Relaxed surfaces of YOF (P-3m1)

Miller indices refer to the conventional cell with roughly a = 3.8 Å, c = 32.3 Å. A slab's termination, or an adsorbate's site, needn't be the most stable one. Unless it was free, the lattice is the bulk crystal's, which may come from another functional.

A (0001) slab (10 F, 10 O and 10 Y atoms), relaxed in r2SCAN+rVV10:
30
Lattice="3.7648 0 0 -1.8824 3.2604 0 0 0 45.531" pbc="T T F"
F 1.882 1.087 7.657
Y 0 0 8.731
O 0 2.174 9.303
O 0 0 10.988
Y 0 2.174 11.559
F 1.882 1.087 12.614
F 0 2.174 13.978
Y 1.882 1.087 15.032
O 0 0 15.596
O 1.882 1.087 17.311
Y 0 0 17.875
F 0 2.174 18.93
F 0 0 20.289
Y 0 2.174 21.344
O 1.882 1.087 21.908
O 0 2.174 23.623
Y 1.882 1.087 24.187
F 0 0 25.242
F 1.882 1.087 26.601
Y 0 0 27.656
O 0 2.174 28.22
O 0 0 29.935
Y 0 2.174 30.499
F 1.882 1.087 31.553
F 0 2.174 32.917
Y 1.882 1.087 33.972
O 0 0 34.543
O 1.882 1.087 36.228
Y 0 0 36.8
F 0 2.174 37.874

A (0001) slab (20 F, 20 O and 20 Y atoms), relaxed in r2SCAN+rVV10 with the first 32 atoms held:
60
Lattice="3.7648 0 0 -1.8824 3.2604 0 0 0 77.8943" pbc="T T F"
O 1.882 1.087 21.908
O 0 2.174 23.623
Y 1.882 1.087 24.187
F 0 0 25.242
F 1.882 1.087 26.601
Y 0 0 27.656
O 0 2.174 28.22
O 0 0 29.935
Y 0 2.174 30.499
F 1.882 1.087 31.553
F 0 2.174 32.917
Y 1.882 1.087 33.972
O 0 0 34.542
O 1.882 1.087 36.226
Y 0 0 36.799
F 0 2.174 37.881
F 1.882 1.087 40.013
Y 0 0 41.095
O 0 2.174 41.669
O 0 0 43.352
Y 0 2.174 43.922
F 1.882 1.087 44.977
F 0 2.174 46.342
Y 1.882 1.087 47.395
O 0 0 47.959
O 1.882 1.087 49.674
Y 0 0 50.238
F 0 2.174 51.293
F 0 0 52.652
Y 0 2.174 53.707
O 1.882 1.087 54.271
O 0 2.174 55.986
F 1.882 1.087 7.657
Y 0 0 8.731
O 0 2.174 9.303
O 0 0 10.988
Y 0 2.174 11.559
F 1.882 1.087 12.614
F 0 2.174 13.978
Y 1.882 1.087 15.032
O 0 0 15.596
O 1.882 1.087 17.311
Y 0 0 17.875
F 0 2.174 18.93
F 0 0 20.289
Y 0 2.174 21.344
Y 1.882 1.087 56.55
F 0 0 57.605
F 1.882 1.087 58.964
Y 0 0 60.019
O 0 2.174 60.583
O 0 0 62.298
Y 0 2.174 62.862
F 1.882 1.087 63.916
F 0 2.174 65.281
Y 1.882 1.087 66.336
O 0 0 66.906
O 1.882 1.087 68.591
Y 0 0 69.164
F 0 2.174 70.237
